Relaxed surfaces of Th2Ni5Rh5 (Pmmm)

Miller indices refer to the conventional cell with roughly a = 4.1 Å, b = 5.3 Å, c = 8.8 Å. A slab's termination, or an adsorbate's site, needn't be the most stable one. Unless it was free, the lattice is the bulk crystal's, which may come from another functional.

A (011) slab (10 Ni, 10 Rh and 4 Th atoms), relaxed in r2SCAN with the first 12 atoms held:
24
Lattice="4.0259 0 0 0 10.2001 0 0 0 23.1467" pbc="T T F"
Rh 2.013 5.084 6.479
Rh 2.013 9.983 6.543
Th 0 7.932 6.817
Th 0 2.866 6.905
Ni 0 5.377 8.034
Ni 0 0.171 8.097
Rh 2.013 4.032 8.842
Rh 2.013 6.631 8.824
Ni 2.013 9.132 8.842
Rh 2.013 1.432 8.86
Ni 0 7.968 9.538
Ni 0 2.775 9.593
Rh 2.013 7.969 11.045
Th 0 0.264 11.051
Rh 2.013 2.766 11.12
Th 0 5.359 11.061
Ni 0 7.936 12.671
Ni 0 2.763 12.879
Rh 2.013 6.663 13.241
Ni 2.013 1.569 13.285
Rh 2.013 4.109 13.253
Rh 2.013 9.305 13.254
Ni 0 0.393 13.656
Ni 0 5.371 13.732

A (011) slab (10 Ni, 10 Rh and 4 Th atoms), relaxed in r2SCAN with the first 12 atoms held:
24
Lattice="4.0259 0 0 0 10.2001 0 0 0 23.1467" pbc="T T F"
Ni 0 5.383 6.892
Ni 0 0.409 6.961
Ni 2.013 1.583 7.356
Rh 2.013 4.123 7.386
Rh 2.013 6.676 7.383
Rh 2.013 9.319 7.388
Ni 0 2.777 7.758
Ni 0 7.945 7.961
Rh 2.013 2.786 9.523
Th 0 0.275 9.558
Th 0 5.375 9.558
Rh 2.013 7.965 9.593
Ni 0 2.819 10.957
Ni 0 8.011 11.046
Rh 2.013 4.172 11.694
Ni 2.013 9.259 11.714
Rh 2.013 1.531 11.895
Rh 2.013 6.739 11.941
Ni 0 0.238 12.533
Ni 0 5.441 12.606
Th 0 2.923 13.719
Th 0 8.01 13.804
Rh 2.013 9.976 14.092
Rh 2.013 4.966 14.162

A (011) slab with N added as an adsorbate (1 N, 20 Ni, 20 Rh and 8 Th atoms), relaxed in r2SCAN with the first 24 atoms held:
49
Lattice="8.0518 0 0 0 10.2001 0 0 0 23.1467" pbc="T T F"
Ni 0 5.383 6.892
Ni 4.026 5.383 6.892
Ni 0 0.409 6.961
Ni 4.026 0.409 6.961
Ni 2.013 1.583 7.356
Ni 6.039 1.583 7.356
Rh 2.013 4.123 7.386
Rh 6.039 4.123 7.386
Rh 2.013 6.676 7.383
Rh 6.039 6.676 7.383
Rh 2.013 9.319 7.388
Rh 6.039 9.319 7.388
Ni 0 2.777 7.758
Ni 4.026 2.777 7.758
Ni 0 7.945 7.961
Ni 4.026 7.945 7.961
Rh 2.013 2.786 9.523
Rh 6.039 2.786 9.523
Th 0 0.275 9.558
Th 4.026 0.275 9.558
Th 0 5.375 9.558
Th 4.026 5.375 9.558
Rh 2.013 7.965 9.593
Rh 6.039 7.965 9.593
Ni 4.03 2.783 11.007
Ni 8.048 2.783 11.007
Ni 0.001 7.971 11.064
Ni 4.025 7.971 11.064
Rh 2.013 4.114 11.74
Ni 2.013 9.192 11.711
Ni 6.039 9.155 11.741
Rh 6.039 1.418 11.829
Rh 6.039 4.062 11.817
Rh 6.039 6.633 11.824
Rh 2.013 1.452 11.856
Rh 2.013 6.699 11.887
Ni 4.028 0.093 12.533
Ni 8.05 0.093 12.533
Ni 4.03 5.34 12.602
Ni 8.047 5.34 12.602
Th 0.129 2.709 13.852
Th 3.897 2.709 13.852
Th 0.021 7.848 13.868
Th 4.005 7.848 13.868
Rh 2.013 5.286 14.124
Rh 6.039 5.334 14.134
Rh 2.013 9.909 14.072
Rh 6.039 9.948 14.067
N 2.013 3.391 14.827

A (011) slab with O added as an adsorbate (20 Ni, 1 O, 20 Rh and 8 Th atoms), relaxed in r2SCAN with the first 24 atoms held:
49
Lattice="8.0518 0 0 0 10.2001 0 0 0 23.1467" pbc="T T F"
Ni 0 5.383 6.892
Ni 4.026 5.383 6.892
Ni 0 0.409 6.961
Ni 4.026 0.409 6.961
Ni 2.013 1.583 7.356
Ni 6.039 1.583 7.356
Rh 2.013 4.123 7.386
Rh 6.039 4.123 7.386
Rh 2.013 6.676 7.383
Rh 6.039 6.676 7.383
Rh 2.013 9.319 7.388
Rh 6.039 9.319 7.388
Ni 0 2.777 7.758
Ni 4.026 2.777 7.758
Ni 0 7.945 7.961
Ni 4.026 7.945 7.961
Rh 2.013 2.786 9.523
Rh 6.039 2.786 9.523
Th 0 0.275 9.558
Th 4.026 0.275 9.558
Th 0 5.375 9.558
Th 4.026 5.375 9.558
Rh 2.013 7.965 9.593
Rh 6.039 7.965 9.593
Ni 4.029 2.736 11.009
Ni 8.047 2.835 11.007
Ni 4.03 7.981 11.052
Ni 8.05 7.962 11.067
Ni 2.01 9.148 11.742
Ni 6.043 9.178 11.738
Rh 1.966 1.412 11.816
Rh 6.082 1.444 11.847
Rh 2.055 4.062 11.83
Rh 5.995 4.087 11.769
Rh 2.039 6.621 11.756
Rh 6.021 6.66 11.877
Ni 4.028 0.163 12.472
Ni 8.048 5.307 12.511
Ni 8.045 0.057 12.603
Ni 4.028 5.365 12.707
Th 3.862 2.734 13.848
Th 0.143 2.762 13.846
Th 0.121 7.778 13.868
Th 4.005 7.923 13.86
Rh 6.136 5.187 14.127
Rh 2.09 9.921 14.084
Rh 5.96 9.984 14.06
Rh 1.891 5.62 14.152
O 2.004 2.735 14.98

A (011) slab (20 Ni, 20 Rh and 8 Th atoms), relaxed in r2SCAN with the first 24 atoms held:
48
Lattice="8.0518 0 0 0 10.2001 0 0 0 23.1467" pbc="T T F"
Ni 0 5.383 6.892
Ni 4.026 5.383 6.892
Ni 0 0.409 6.961
Ni 4.026 0.409 6.961
Ni 2.013 1.583 7.356
Ni 6.039 1.583 7.356
Rh 2.013 4.123 7.386
Rh 6.039 4.123 7.386
Rh 2.013 6.676 7.383
Rh 6.039 6.676 7.383
Rh 2.013 9.319 7.388
Rh 6.039 9.319 7.388
Ni 0 2.777 7.758
Ni 4.026 2.777 7.758
Ni 0 7.945 7.961
Ni 4.026 7.945 7.961
Rh 2.013 2.786 9.523
Rh 6.039 2.786 9.523
Th 0 0.275 9.558
Th 4.026 0.275 9.558
Th 0 5.375 9.558
Th 4.026 5.375 9.558
Rh 2.013 7.965 9.593
Rh 6.039 7.965 9.593
Ni 0 2.825 10.964
Ni 4.026 2.805 10.958
Ni 0 7.998 11.052
Ni 4.026 8.019 11.05
Rh 2.025 4.167 11.697
Rh 6.027 4.166 11.699
Ni 2.007 9.256 11.714
Ni 6.045 9.256 11.714
Rh 2.006 1.527 11.895
Rh 6.046 1.527 11.895
Rh 2.027 6.736 11.942
Rh 6.026 6.735 11.939
Ni 0 0.229 12.549
Ni 4.026 0.231 12.515
Ni 0 5.444 12.57
Ni 4.026 5.427 12.651
Th 0 2.933 13.729
Th 4.024 2.9 13.711
Th -0.001 7.996 13.801
Th 4.027 8.016 13.812
Rh 2.03 9.98 14.09
Rh 6.022 9.978 14.091
Rh 1.963 4.964 14.163
Rh 6.088 4.976 14.162

A (011) slab with N added as an adsorbate (1 N, 20 Ni, 20 Rh and 8 Th atoms), relaxed in HSE06+D4 with the first 24 atoms held:
49
Lattice="8.0518 0 0 0 10.2001 0 0 0 23.1467" pbc="T T F"
Ni 0 5.383 6.892
Ni 4.026 5.383 6.892
Ni 0 0.409 6.961
Ni 4.026 0.409 6.961
Ni 2.013 1.583 7.356
Ni 6.039 1.583 7.356
Rh 2.013 4.123 7.386
Rh 6.039 4.123 7.386
Rh 2.013 6.676 7.383
Rh 6.039 6.676 7.383
Rh 2.013 9.319 7.388
Rh 6.039 9.319 7.388
Ni 0 2.777 7.758
Ni 4.026 2.777 7.758
Ni 0 7.945 7.961
Ni 4.026 7.945 7.961
Rh 2.013 2.786 9.523
Rh 6.039 2.786 9.523
Th 0 0.275 9.558
Th 4.026 0.275 9.558
Th 0 5.375 9.558
Th 4.026 5.375 9.558
Rh 2.013 7.965 9.593
Rh 6.039 7.965 9.593
Ni 4.03 2.783 10.939
Ni 8.048 2.783 10.939
Ni 0 7.947 10.954
Ni 4.025 7.947 10.954
Rh 2.013 4.121 11.684
Rh 6.039 6.614 11.739
Ni 2.013 9.201 11.652
Ni 6.039 9.158 11.684
Rh 6.039 1.433 11.773
Rh 2.013 1.464 11.801
Rh 6.039 4.066 11.759
Rh 2.013 6.689 11.823
Ni 4.032 0.151 12.463
Ni 8.046 0.151 12.463
Ni 4.03 5.318 12.498
Ni 8.047 5.318 12.498
Th 0.144 2.741 13.734
Th 3.882 2.741 13.734
Th 0.018 7.857 13.689
Th 4.008 7.857 13.689
Rh 2.013 9.867 14.009
Rh 6.039 9.875 14.019
Rh 2.013 5.261 14.053
Rh 6.039 5.345 14.061
N 2.013 3.377 14.727

A (011) slab with O added as an adsorbate (20 Ni, 1 O, 20 Rh and 8 Th atoms), relaxed in HSE06+D4 with the first 24 atoms held:
49
Lattice="8.0518 0 0 0 10.2001 0 0 0 23.1467" pbc="T T F"
Ni 0 5.383 6.892
Ni 4.026 5.383 6.892
Ni 0 0.409 6.961
Ni 4.026 0.409 6.961
Ni 2.013 1.583 7.356
Ni 6.039 1.583 7.356
Rh 2.013 4.123 7.386
Rh 6.039 4.123 7.386
Rh 2.013 6.676 7.383
Rh 6.039 6.676 7.383
Rh 2.013 9.319 7.388
Rh 6.039 9.319 7.388
Ni 0 2.777 7.758
Ni 4.026 2.777 7.758
Ni 0 7.945 7.961
Ni 4.026 7.945 7.961
Rh 2.013 2.786 9.523
Rh 6.039 2.786 9.523
Th 0 0.275 9.558
Th 4.026 0.275 9.558
Th 0 5.375 9.558
Th 4.026 5.375 9.558
Rh 2.013 7.965 9.593
Rh 6.039 7.965 9.593
Ni 8.045 2.842 10.94
Ni 4.033 7.953 10.947
Ni 4.026 2.732 10.951
Ni 8.05 7.92 10.973
Rh 5.985 4.111 11.675
Rh 2.062 6.6 11.665
Ni 2.011 9.152 11.681
Ni 6.033 9.196 11.667
Rh 1.943 1.423 11.766
Rh 6.085 1.476 11.801
Rh 2.064 4.069 11.765
Rh 6.011 6.66 11.847
Ni 8.05 5.311 12.328
Ni 4.026 0.239 12.376
Ni 8.026 0.118 12.551
Ni 4.029 5.349 12.65
Th 3.827 2.782 13.749
Th 0.174 7.761 13.715
Th 4.019 7.955 13.696
Th 0.12 2.86 13.752
Rh 2.106 9.92 14.008
Rh 5.896 9.9 14.002
Rh 6.238 5.002 14.063
Rh 1.79 5.726 14.095
O 1.986 2.79 14.872
